Relaxed surfaces of Sc6SbSe5 (C2/m)

Miller indices refer to the conventional cell with roughly a = 6.8 Å, b = 11.8 Å, c = 6.8 Å, beta = 109.5°. A slab's termination, or an adsorbate's site, needn't be the most stable one. Unless it was free, the lattice is the bulk crystal's, which may come from another functional.

A (10-1) slab (4 Sb, 24 Sc and 20 Se atoms), relaxed in r2SCAN:
48
Lattice="7.8262 0 0 0 11.7381 0 0 0 23.3734" pbc="T T F"
Sb 1.938 5.869 7.034
Se 5.853 1.935 7.289
Se 5.857 5.869 7.317
Se 5.853 9.803 7.289
Se 1.935 1.929 7.366
Se 1.935 9.809 7.366
Sc 3.9 0 7.688
Sc 7.8 0 7.811
Sc 3.941 3.909 7.753
Sc 7.772 3.881 7.764
Sc 3.941 7.829 7.753
Sc 7.772 7.857 7.764
Sc 1.953 5.869 10.018
Sc 5.847 5.869 10.044
Sc 1.852 2.001 10.117
Sc 5.941 2.023 10.062
Sc 1.852 9.737 10.117
Sc 5.941 9.715 10.062
Sb 3.912 0 10.429
Se 3.889 3.901 10.401
Se 7.824 3.967 10.416
Se 3.889 7.837 10.401
Se 7.824 7.771 10.416
Se 7.797 0 10.456
Se 1.957 5.869 12.917
Sb 5.842 5.869 12.944
Se 1.93 1.902 12.958
Se 5.865 1.968 12.972
Se 1.93 9.836 12.958
Se 5.865 9.77 12.972
Sc 3.908 0 13.33
Sc 3.813 3.846 13.311
Sc 0.076 3.868 13.256
Sc 0.076 7.87 13.256
Sc 3.813 7.892 13.311
Sc 7.801 0 13.355
Sc 1.982 1.988 15.609
Sc 5.813 1.96 15.62
Sc 1.954 5.869 15.562
Sc 1.982 9.75 15.609
Sc 5.813 9.778 15.62
Sc 5.854 5.869 15.686
Se 7.819 3.94 16.007
Se 7.819 7.798 16.007
Se 3.897 0 16.057
Se 3.901 3.934 16.084
Se 3.901 7.804 16.084
Sb 7.816 0 16.34

A (131) slab (4 Sb, 24 Sc and 20 Se atoms), relaxed in r2SCAN with the first 24 atoms held:
48
Lattice="8.7544 0 0 3.5213 10.5057 0 0 0 23.3777" pbc="T T F"
Sc 7.867 6.113 10.217
Sc 6.215 0.853 10.322
Sb 3.502 1.743 10.305
Sc 9.543 2.634 10.289
Se 6.982 3.503 10.332
Sc 4.411 4.446 10.308
Se 10.506 5.247 10.311
Se 5.263 6.996 10.305
Se 8.773 8.745 10.3
Sc 6.114 9.546 10.303
Se 3.543 10.49 10.279
Sc 2.658 7.879 10.394
Se 4.409 4.365 13.046
Sc 12.254 10.494 12.984
Se 6.128 0.872 13.072
Se 0.884 2.621 13.066
Sc 6.98 3.422 13.07
Sc 1.847 5.234 13.089
Sb 7.889 6.125 13.072
Sc 5.176 7.015 13.056
Se 11.369 7.884 13.099
Sc 8.798 8.828 13.075
Se 6.139 9.628 13.078
Sc 3.523 1.755 13.161
Sb 2.644 7.867 7.147
Se 6.129 0.892 7.437
Se 9.622 2.626 7.365
Se 4.4 4.356 7.436
Se 7.883 6.099 7.388
Se 6.157 9.628 7.414
Sc 3.502 1.745 7.615
Sc 0.015 0.037 7.716
Sc 10.482 5.207 7.737
Sc 5.321 6.978 7.733
Sc 8.73 8.742 7.732
Sc 7.021 3.507 7.772
Sc 6.069 0.89 15.645
Sc 0.908 2.661 15.641
Sc 4.37 4.361 15.606
Sc 6.182 9.632 15.646
Sc 11.376 7.831 15.662
Sc 7.889 6.123 15.763
Se 6.991 3.512 15.942
Se 5.261 6.976 15.94
Se 3.508 1.769 15.989
Se 1.769 5.242 16.012
Se 8.755 8.745 15.964
Sb 8.746 0.001 16.231
